Relaxed structures from a DFT study of AlMe2(OiPr) adsorbed on TiN(111), with a full layer of NH in the places of the next N

They can include metastable forms and reference structures, such as a clean host or a free molecule. Learned potentials proposed many of the starting structures, and made any amorphous part.

A slab (AlC5H25N48O13Ti48), relaxed in vdW-DF2 with the first 48 atoms held:
140
Lattice="10.6041 0 0 -5.3021 9.1834 0 0 0 34.8432" pbc="T T F"
O 1.768 0 5.124
O 7.069 0 5.124
O -0.883 1.531 5.124
O 4.418 1.531 5.124
O 1.768 3.061 5.124
O 7.069 3.061 5.124
O -0.883 4.592 5.124
O 4.418 4.592 5.124
O -3.535 6.122 5.124
O 1.768 6.122 5.124
O -0.883 7.653 5.124
O 4.418 7.653 5.124
Ti 3.534 0 6.098
Ti 8.837 0 6.098
Ti 0.883 1.531 6.098
Ti 6.186 1.531 6.098
Ti -1.768 3.061 6.098
Ti 3.534 3.061 6.098
Ti 0.883 4.592 6.098
Ti 6.186 4.592 6.098
Ti -1.768 6.122 6.098
Ti 3.534 6.122 6.098
Ti -4.418 7.653 6.098
Ti 0.883 7.653 6.098
N 0 0 7.348
N 5.302 0 7.348
N 2.651 1.531 7.348
N 7.953 1.531 7.348
N 0 3.061 7.348
N 5.302 3.061 7.348
N -2.651 4.592 7.348
N 2.651 4.592 7.348
N 0 6.122 7.348
N 5.302 6.122 7.348
N -2.651 7.653 7.348
N 2.651 7.653 7.348
Ti 1.768 0 8.597
Ti 7.069 0 8.597
Ti -0.883 1.531 8.597
Ti 4.418 1.531 8.597
Ti 1.768 3.061 8.597
Ti 7.069 3.061 8.597
Ti -0.883 4.592 8.597
Ti 4.418 4.592 8.597
Ti -3.535 6.122 8.597
Ti 1.768 6.122 8.597
Ti -0.883 7.653 8.597
Ti 4.418 7.653 8.597
N 3.536 -0.001 9.844
N 8.834 0.002 9.847
N 0.88 1.532 9.843
N 6.186 1.531 9.846
N 0.886 4.593 9.849
N 6.185 4.594 9.849
N -1.764 6.122 9.845
N 3.538 6.12 9.849
N 6.184 7.651 9.848
N -1.77 3.065 9.85
N 3.532 3.058 9.85
N 0.889 7.651 9.851
Ti 5.302 0.005 11.093
Ti 10.594 0.007 11.095
Ti 2.636 1.512 11.102
Ti 7.948 1.531 11.099
Ti 0.005 3.061 11.096
Ti 5.309 3.065 11.101
Ti -2.655 4.607 11.113
Ti 2.653 4.604 11.11
Ti -0.005 6.118 11.101
Ti 5.299 6.119 11.108
Ti -2.64 7.644 11.09
Ti 2.669 7.644 11.118
N 1.764 0.001 12.335
N 7.069 0.002 12.34
N -0.882 1.532 12.345
N 4.419 1.524 12.334
N 1.764 3.062 12.34
N 7.068 3.065 12.346
N -0.883 4.595 12.347
N -0.886 7.651 12.343
N 4.424 4.607 12.357
N 1.784 6.122 12.358
N 7.062 6.119 12.353
N 4.417 7.647 12.353
Ti -4.401 7.719 13.511
Ti 3.539 0.001 13.62
Ti 8.847 0.011 13.62
Ti 6.182 1.533 13.639
Ti 0.879 1.55 13.637
Ti -1.771 3.075 13.602
Ti 3.535 3.053 13.576
Ti 0.891 4.602 13.624
Ti 6.177 4.562 13.643
Ti -1.773 6.132 13.632
Ti 0.893 7.652 13.599
Ti 3.553 6.125 13.687
N 5.301 3.024 14.646
N 0.001 0.004 14.688
N 2.649 1.531 14.683
N 7.953 1.53 14.689
N 0.001 3.067 14.697
N -2.649 4.596 14.696
N 2.649 4.577 14.689
N -0.001 6.127 14.692
N -2.66 7.654 14.689
N 2.647 7.67 14.676
N -0.002 9.179 14.691
N 5.266 6.012 14.959
H 6.026 6.621 15.303
H 7.954 1.54 15.709
H 2.679 1.564 15.702
H -0.022 3.069 15.716
H 5.177 3.164 15.665
H 2.672 4.468 15.704
H 7.945 4.587 15.716
H 0.002 6.136 15.712
H -2.639 7.694 15.707
H 2.639 7.679 15.693
H -5.279 9.155 15.707
H -0.001 9.159 15.711
Al 4.928 5.736 16.968
O 4.725 3.973 17.198
H 2.358 6.333 17.341
H -3.055 5.975 17.435
H 4.001 1.402 17.58
H 6.515 1.967 17.561
H 3.358 7.767 17.643
C 3.327 6.671 17.729
H -3.863 7.53 17.659
C 6.623 6.445 17.794
C 3.868 2.074 18.436
H 2.862 2.5 18.389
C 6.356 2.624 18.424
C 4.923 3.193 18.391
H 7.091 3.431 18.385
H 3.313 6.46 18.807
H 6.596 6.283 18.879
H 6.53 2.042 19.334
H 4.784 3.834 19.276
H 3.953 1.482 19.351

A slab (H12N48O12Ti48), relaxed in rev-vdW-DF2 with the first 48 atoms held:
120
Lattice="10.362 0 0 -5.181 8.9737 0 0 0 34.0476" pbc="T T F"
O 1.727 0 5.007
O 6.908 0 5.007
O -0.863 1.496 5.007
O 4.317 1.496 5.007
O 1.727 2.991 5.007
O 6.908 2.991 5.007
O -0.863 4.487 5.007
O 4.317 4.487 5.007
O -3.454 5.982 5.007
O 1.727 5.982 5.007
O -0.863 7.479 5.007
O 4.317 7.479 5.007
Ti 3.454 0 5.958
Ti 8.635 0 5.958
Ti 0.863 1.496 5.958
Ti 6.045 1.496 5.958
Ti -1.727 2.991 5.958
Ti 3.454 2.991 5.958
Ti 0.863 4.487 5.958
Ti 6.045 4.487 5.958
Ti -1.727 5.982 5.958
Ti 3.454 5.982 5.958
Ti -4.317 7.479 5.958
Ti 0.863 7.479 5.958
N 0 0 7.18
N 5.181 0 7.18
N 2.591 1.496 7.18
N 7.772 1.496 7.18
N 0 2.991 7.18
N 5.181 2.991 7.18
N -2.591 4.487 7.18
N 2.591 4.487 7.18
N 0 5.982 7.18
N 5.181 5.982 7.18
N -2.591 7.479 7.18
N 2.591 7.479 7.18
Ti 1.727 0 8.401
Ti 6.908 0 8.401
Ti -0.863 1.496 8.401
Ti 4.317 1.496 8.401
Ti 1.727 2.991 8.401
Ti 6.908 2.991 8.401
Ti -0.863 4.487 8.401
Ti 4.317 4.487 8.401
Ti -3.454 5.982 8.401
Ti 1.727 5.982 8.401
Ti -0.863 7.479 8.401
Ti 4.317 7.479 8.401
N 3.454 0 9.624
N 8.635 0 9.624
N 0.864 1.496 9.624
N 6.045 1.496 9.624
N -1.727 2.992 9.624
N 3.454 2.992 9.624
N 0.864 4.487 9.624
N 6.045 4.487 9.624
N -1.727 5.983 9.624
N 3.454 5.983 9.624
N -4.317 7.479 9.624
N 0.864 7.479 9.624
Ti 0.001 0.001 10.851
Ti 5.181 0.001 10.851
Ti 2.591 1.497 10.851
Ti 7.772 1.497 10.851
Ti 0 2.992 10.851
Ti 5.181 2.992 10.851
Ti -2.59 4.488 10.851
Ti 2.591 4.488 10.851
Ti 0 5.984 10.851
Ti 5.181 5.984 10.851
Ti -2.59 7.479 10.851
Ti 2.591 7.479 10.851
N 1.727 0 12.067
N 6.908 0 12.067
N -0.864 1.496 12.067
N 4.317 1.496 12.067
N 1.727 2.991 12.067
N 6.908 2.991 12.067
N -0.864 4.487 12.067
N 4.317 4.487 12.067
N -3.454 5.983 12.067
N 1.727 5.983 12.067
N -0.864 7.478 12.067
N 4.317 7.478 12.067
Ti 3.455 0.002 13.299
Ti 8.636 0.002 13.299
Ti 0.865 1.498 13.299
Ti 6.046 1.498 13.299
Ti -1.726 2.994 13.299
Ti 3.455 2.994 13.299
Ti 0.865 4.489 13.299
Ti 6.046 4.489 13.299
Ti -1.726 5.985 13.299
Ti 3.455 5.985 13.299
Ti -4.316 7.48 13.299
Ti 0.865 7.48 13.299
N 0 0 14.381
N 5.181 0 14.381
N 2.59 1.496 14.381
N 7.771 1.496 14.381
N 0 2.991 14.381
N 5.181 2.991 14.381
N -2.591 4.487 14.381
N 2.59 4.487 14.381
N 0 5.983 14.381
N 5.181 5.983 14.381
N -2.591 7.478 14.381
N 2.59 7.478 14.381
H 2.586 1.489 15.405
H 7.767 1.488 15.405
H -0.005 2.984 15.405
H 5.177 2.984 15.405
H 2.586 4.48 15.405
H 7.767 4.479 15.405
H -0.004 5.975 15.405
H 5.177 5.975 15.405
H -2.595 7.471 15.405
H 2.586 7.471 15.405
H -0.004 8.967 15.405
H 5.176 8.966 15.405

A slab (H12N48O12Ti48), relaxed in vdW-DF2 with the first 48 atoms held:
120
Lattice="10.6041 0 0 -5.3021 9.1834 0 0 0 34.8432" pbc="T T F"
O 1.768 0 5.124
O 7.069 0 5.124
O -0.883 1.531 5.124
O 4.418 1.531 5.124
O 1.768 3.061 5.124
O 7.069 3.061 5.124
O -0.883 4.592 5.124
O 4.418 4.592 5.124
O -3.535 6.122 5.124
O 1.768 6.122 5.124
O -0.883 7.653 5.124
O 4.418 7.653 5.124
Ti 3.534 0 6.098
Ti 8.837 0 6.098
Ti 0.883 1.531 6.098
Ti 6.186 1.531 6.098
Ti -1.768 3.061 6.098
Ti 3.534 3.061 6.098
Ti 0.883 4.592 6.098
Ti 6.186 4.592 6.098
Ti -1.768 6.122 6.098
Ti 3.534 6.122 6.098
Ti -4.418 7.653 6.098
Ti 0.883 7.653 6.098
N 0 0 7.348
N 5.302 0 7.348
N 2.651 1.531 7.348
N 7.953 1.531 7.348
N 0 3.061 7.348
N 5.302 3.061 7.348
N -2.651 4.592 7.348
N 2.651 4.592 7.348
N 0 6.122 7.348
N 5.302 6.122 7.348
N -2.651 7.653 7.348
N 2.651 7.653 7.348
Ti 1.768 0 8.597
Ti 7.069 0 8.597
Ti -0.883 1.531 8.597
Ti 4.418 1.531 8.597
Ti 1.768 3.061 8.597
Ti 7.069 3.061 8.597
Ti -0.883 4.592 8.597
Ti 4.418 4.592 8.597
Ti -3.535 6.122 8.597
Ti 1.768 6.122 8.597
Ti -0.883 7.653 8.597
Ti 4.418 7.653 8.597
N 3.535 0 9.847
N 8.837 0 9.847
N 0.884 1.531 9.847
N 6.186 1.531 9.847
N -1.767 3.062 9.847
N 3.535 3.062 9.848
N 0.884 4.592 9.847
N 6.186 4.592 9.848
N -1.767 6.123 9.847
N 3.535 6.123 9.848
N -4.418 7.653 9.847
N 0.884 7.653 9.847
Ti 0.001 0.002 11.103
Ti 5.303 0.001 11.103
Ti 2.652 1.532 11.103
Ti 7.954 1.532 11.103
Ti 0 3.063 11.103
Ti 5.303 3.062 11.103
Ti -2.651 4.593 11.103
Ti 2.651 4.593 11.103
Ti 0 6.124 11.103
Ti 5.303 6.124 11.103
Ti -2.651 7.654 11.103
Ti 2.652 7.654 11.103
N 1.767 0 12.346
N 7.069 0 12.346
N -0.884 1.531 12.346
N 4.418 1.531 12.346
N 1.767 3.061 12.346
N 7.069 3.061 12.346
N -0.884 4.592 12.346
N 4.418 4.592 12.346
N -3.535 6.123 12.346
N 1.767 6.122 12.346
N -0.884 7.653 12.346
N 4.419 7.653 12.346
Ti 3.536 0.003 13.614
Ti 8.838 0.003 13.615
Ti 0.885 1.533 13.614
Ti 6.187 1.534 13.615
Ti -1.766 3.064 13.615
Ti 3.536 3.064 13.615
Ti 0.885 4.595 13.615
Ti 6.187 4.595 13.615
Ti -1.766 6.125 13.614
Ti 3.536 6.125 13.614
Ti -4.417 7.655 13.615
Ti 0.885 7.656 13.615
N 0 0 14.695
N 5.302 0 14.695
N 2.651 1.531 14.694
N 7.953 1.531 14.695
N 0 3.061 14.694
N 5.302 3.061 14.695
N -2.651 4.592 14.694
N 2.651 4.592 14.695
N 0 6.122 14.694
N 5.301 6.122 14.695
N -2.651 7.653 14.694
N 2.651 7.653 14.694
H 2.648 1.526 15.714
H 7.95 1.526 15.714
H -0.002 3.057 15.714
H 5.299 3.057 15.714
H 2.649 4.588 15.714
H 7.95 4.588 15.714
H -0.003 6.118 15.714
H 5.296 6.116 15.714
H -2.654 7.648 15.714
H 2.649 7.648 15.714
H -0.003 9.18 15.714
H 5.299 9.179 15.714
